Relaxed structures: P-6m2 LiPd(0001) on P63/mmc La(0001)

13 cells of LiPd(0001) on 7 of La(0001), with [2-750] along [5-4-10]; the film is strained by −0.3% and −0.3% in the plane and +0.2% along its normal. The learned potential PET-MAD placed the film on the substrate, for up to three pairs of terminations. DFT then relaxed up to 6 Å on each side of the interface, with the rest of the substrate held and the rest of the film rigid, and the same atoms of each slab alone.

The interface (28 La, 39 Li and 39 Pd atoms), relaxed in r2SCAN+rVV10:
106
Lattice="-1.8751 9.7435 0 -7.5005 -6.4957 0 0 0 34.56" pbc="T T F"
La -7.496 -4.337 6.746
La -5.621 -1.089 6.746
La -1.871 -1.089 6.746
La -7.496 2.159 6.746
La -3.746 2.159 6.746
La -5.621 5.407 6.746
La -1.871 5.407 6.746
La -5.613 -3.259 9.515
La -7.489 -0.012 9.515
La -3.738 -0.012 9.515
La -9.364 3.236 9.515
La -5.613 3.236 9.515
La -1.863 3.236 9.515
La -3.738 6.484 9.515
La -5.455 -1.344 12.528
La -7.31 -4.605 12.629
La -1.689 -1.325 12.568
La -7.336 1.89 12.57
La -3.569 1.896 12.583
La -1.681 5.143 12.568
La -5.446 5.152 12.592
La -7.37 -2.087 15.529
La -3.628 -2.094 15.515
La -5.49 1.146 15.546
La -3.62 4.413 15.542
La -1.766 7.631 15.529
La -1.739 1.124 15.567
La -7.355 4.398 15.57
Pd -5.876 -0.613 17.837
Pd -3.855 6.419 17.801
Pd -4.755 -3.122 17.871
Pd -3.143 -0.793 17.911
Pd -8.609 -0.358 17.866
Pd -4.26 1.693 17.943
Pd -7.058 1.914 17.857
Pd -5.447 4.145 17.859
Pd -2.657 3.9 18.012
Pd -2.308 8.692 17.972
Pd -6.357 -5.356 18.09
Pd -7.463 -2.882 18.073
Pd -1.552 1.428 18.179
Li -4.588 -1.517 19.979
Li -7.313 -1.225 20.023
Li -5.736 0.989 19.974
Li -8.455 1.257 19.998
Li -4.13 3.251 20.041
Li -6.841 3.471 20.033
Li -2.548 5.531 20.003
Li -5.277 5.737 19.963
Li -3.723 7.989 20.005
Li -6.132 -3.759 20.095
Li -0.238 0.471 20.146
Li -3.026 0.73 20.095
Li -1.392 3.018 20.152
Pd -6.307 -5.32 22.119
Pd -4.718 -3.065 22.082
Pd -7.457 -2.81 22.117
Pd -3.145 -0.826 22.089
Pd -5.874 -0.567 22.067
Pd -8.62 -0.32 22.072
Pd -1.561 1.428 22.134
Pd -4.305 1.684 22.093
Pd -7.035 1.924 22.075
Pd -2.715 3.938 22.105
Pd -5.451 4.184 22.079
Pd -3.866 6.424 22.066
Pd -2.279 8.659 22.101
Li -6.167 -3.731 24.148
Li -4.58 -1.482 24.148
Li -7.321 -1.232 24.148
Li -0.253 0.517 24.148
Li -2.993 0.766 24.148
Li -5.734 1.016 24.148
Li -8.475 1.266 24.148
Li -1.407 3.015 24.148
Li -4.147 3.265 24.148
Li -6.888 3.515 24.148
Li -2.561 5.513 24.148
Li -5.301 5.763 24.148
Li -3.715 8.012 24.148
Pd -6.309 -5.319 26.206
Pd -4.722 -3.07 26.206
Pd -7.462 -2.82 26.206
Pd -3.135 -0.821 26.206
Pd -5.876 -0.572 26.206
Pd -8.616 -0.322 26.206
Pd -1.549 1.427 26.206
Pd -4.289 1.677 26.206
Pd -7.03 1.927 26.206
Pd -2.703 3.925 26.206
Pd -5.443 4.175 26.206
Pd -3.856 6.424 26.206
Pd -2.27 8.672 26.206
Li -6.163 -3.736 28.118
Li -4.576 -1.487 28.118
Li -7.317 -1.238 28.118
Li -0.249 0.511 28.118
Li -2.99 0.761 28.118
Li -5.73 1.011 28.118
Li -8.471 1.261 28.118
Li -1.403 3.01 28.118
Li -4.144 3.259 28.118
Li -6.884 3.509 28.118
Li -2.557 5.508 28.118
Li -5.298 5.758 28.118
Li -3.711 8.006 28.118

The strained slab of P-6m2 LiPd(0001) alone (39 Li and 39 Pd atoms), relaxed in r2SCAN+rVV10:
78
Lattice="-1.8751 9.7435 0 -7.5005 -6.4957 0 0 0 24" pbc="T T F"
Pd -6.236 -4.894 6.925
Pd -4.649 -2.645 6.925
Pd -7.39 -2.396 6.925
Pd -3.063 -0.397 6.925
Pd -5.803 -0.147 6.924
Pd -8.544 0.103 6.925
Pd -1.476 1.852 6.924
Pd -4.217 2.102 6.925
Pd -6.957 2.351 6.925
Pd -2.63 4.35 6.925
Pd -5.371 4.6 6.925
Pd -3.784 6.848 6.925
Pd -2.197 9.097 6.925
Li -6.092 -3.313 8.912
Li -1.767 -1.313 8.912
Li -4.507 -1.062 8.912
Li -7.247 -0.813 8.912
Li -0.179 0.936 8.912
Li -2.918 1.187 8.912
Li -5.66 1.435 8.912
Li -8.402 1.685 8.913
Li -1.332 3.435 8.912
Li -4.074 3.683 8.913
Li -6.814 3.931 8.914
Li -2.489 5.932 8.912
Li -5.228 6.182 8.913
Pd -6.241 -4.89 11.033
Pd -4.654 -2.641 11.033
Pd -7.395 -2.391 11.032
Pd -3.068 -0.392 11.033
Pd -5.808 -0.143 11.033
Pd -8.549 0.107 11.033
Pd -1.481 1.856 11.032
Pd -4.222 2.106 11.033
Pd -6.962 2.355 11.033
Pd -2.635 4.354 11.033
Pd -5.376 4.604 11.033
Pd -3.789 6.853 11.033
Pd -2.202 9.101 11.032
Li -6.095 -3.314 13.064
Li -1.767 -1.315 13.064
Li -4.508 -1.065 13.064
Li -7.248 -0.815 13.064
Li -0.181 0.934 13.064
Li -2.921 1.183 13.064
Li -5.662 1.433 13.064
Li -8.402 1.683 13.064
Li -1.335 3.432 13.064
Li -4.075 3.682 13.064
Li -6.816 3.932 13.064
Li -2.489 5.93 13.064
Li -5.229 6.18 13.064
Pd -6.236 -4.902 15.123
Pd -4.65 -2.653 15.123
Pd -7.39 -2.403 15.123
Pd -3.063 -0.405 15.123
Pd -5.804 -0.155 15.123
Pd -8.544 0.095 15.123
Pd -1.476 1.844 15.123
Pd -4.217 2.094 15.123
Pd -6.958 2.344 15.123
Pd -2.63 4.342 15.123
Pd -5.371 4.592 15.123
Pd -3.784 6.841 15.123
Pd -2.198 9.089 15.123
Li -7.678 -5.567 17.035
Li -6.091 -3.319 17.035
Li -1.764 -1.32 17.035
Li -4.504 -1.07 17.035
Li -7.245 -0.821 17.035
Li -2.917 1.178 17.035
Li -5.658 1.428 17.035
Li -8.399 1.678 17.035
Li -1.331 3.426 17.035
Li -4.071 3.676 17.035
Li -6.812 3.926 17.035
Li -2.485 5.925 17.035
Li -5.225 6.175 17.035
